Relaxed structures: Pm-3m SrMg(110) on P-6m2 NbN(10-10)

2 cells of SrMg(110) on 6 of NbN(10-10), with [1-10] along [1-210]; the film is strained by +3.1% and −0.2% in the plane and −1.4% along its normal. The learned potential PET-MAD placed the film on the substrate, for up to three pairs of terminations. DFT then relaxed up to 6 Å on each side of the interface, with the rest of the substrate held and the rest of the film rigid, and the same atoms of each slab alone.

The interface (8 Mg, 30 N, 30 Nb and 8 Sr atoms), relaxed in r2SCAN+rVV10:
76
Lattice="0 5.8961 0 -8.6183 0 0 0 0 35.84" pbc="T T F"
Nb -5.746 2.946 6.975
Nb -2.873 2.946 6.975
Nb 0 2.946 6.975
Nb -5.746 5.895 6.975
Nb -2.873 5.895 6.975
Nb 0 5.895 6.975
N -7.184 1.471 7.817
N -4.311 1.471 7.817
N -1.439 1.471 7.817
N -7.184 4.419 7.817
N -4.311 4.419 7.817
N -1.439 4.419 7.817
Nb -5.747 1.473 9.501
Nb -2.874 1.473 9.501
Nb -0.001 1.473 9.501
Nb -5.747 4.421 9.501
Nb -2.874 4.421 9.501
Nb -0.001 4.421 9.501
N -7.185 2.947 10.362
N -4.312 2.947 10.362
N -1.439 2.947 10.362
N -7.185 5.895 10.362
N -4.312 5.895 10.362
N -1.439 5.895 10.362
Nb -5.745 0 12.066
Nb -2.873 0 12.066
Nb 0 0 12.066
Nb -5.745 2.948 12.066
Nb -2.873 2.948 12.066
Nb 0 2.948 12.066
N -7.182 1.474 12.917
N -4.309 1.474 12.917
N -1.436 1.474 12.917
N -7.182 4.422 12.917
N -4.309 4.422 12.917
N -1.436 4.422 12.917
Nb -5.745 1.475 14.621
Nb -2.872 1.474 14.625
Nb 0 1.474 14.622
Nb -5.745 4.423 14.624
Nb -2.872 4.423 14.626
Nb 0 4.423 14.622
N -4.308 0.002 15.481
N -4.307 2.948 15.481
N -7.18 2.951 15.472
N -1.438 2.952 15.472
N -7.179 5.895 15.472
N -1.439 5.894 15.472
Nb -8.617 0.013 17.179
Nb -2.871 0.001 17.186
Nb -8.617 2.938 17.179
Nb -2.872 2.95 17.185
Nb -5.745 2.954 17.171
Nb -5.745 5.893 17.172
N -7.172 1.475 17.877
N -4.32 1.476 17.933
N -1.438 1.475 17.85
N -7.192 4.423 17.936
N -4.311 4.423 17.915
N -1.408 4.423 17.943
Mg -8.324 4.428 19.816
Mg -4.057 4.431 19.991
Sr -6.129 1.484 20.186
Sr -1.877 1.486 20.256
Mg -8.298 1.5 22.997
Mg -4.042 1.5 23.037
Sr -6.186 4.444 23.004
Sr -1.853 4.444 23.001
Sr -6.173 1.495 25.872
Sr -1.863 1.495 25.872
Mg -8.325 4.444 25.993
Mg -4.016 4.444 25.993
Mg -8.328 1.488 28.62
Mg -4.019 1.488 28.62
Sr -6.173 4.435 28.858
Sr -1.864 4.435 28.858

The strained slab of Pm-3m SrMg(110) alone (8 Mg and 8 Sr atoms), relaxed in r2SCAN+rVV10:
16
Lattice="0 5.8961 0 -8.6183 0 0 0 0 22.4" pbc="T T F"
Sr -6.151 1.496 6.795
Sr -1.841 1.496 6.796
Mg -8.305 4.443 7.13
Mg -3.996 4.443 7.13
Mg -8.303 1.503 9.604
Mg -3.997 1.504 9.603
Sr -6.149 4.452 9.831
Sr -1.84 4.452 9.831
Sr -6.15 1.506 12.639
Sr -1.841 1.506 12.639
Mg -8.303 4.455 12.76
Mg -3.994 4.455 12.76
Mg -8.306 1.498 15.387
Mg -3.997 1.498 15.387
Sr -6.151 4.446 15.625
Sr -1.842 4.446 15.625
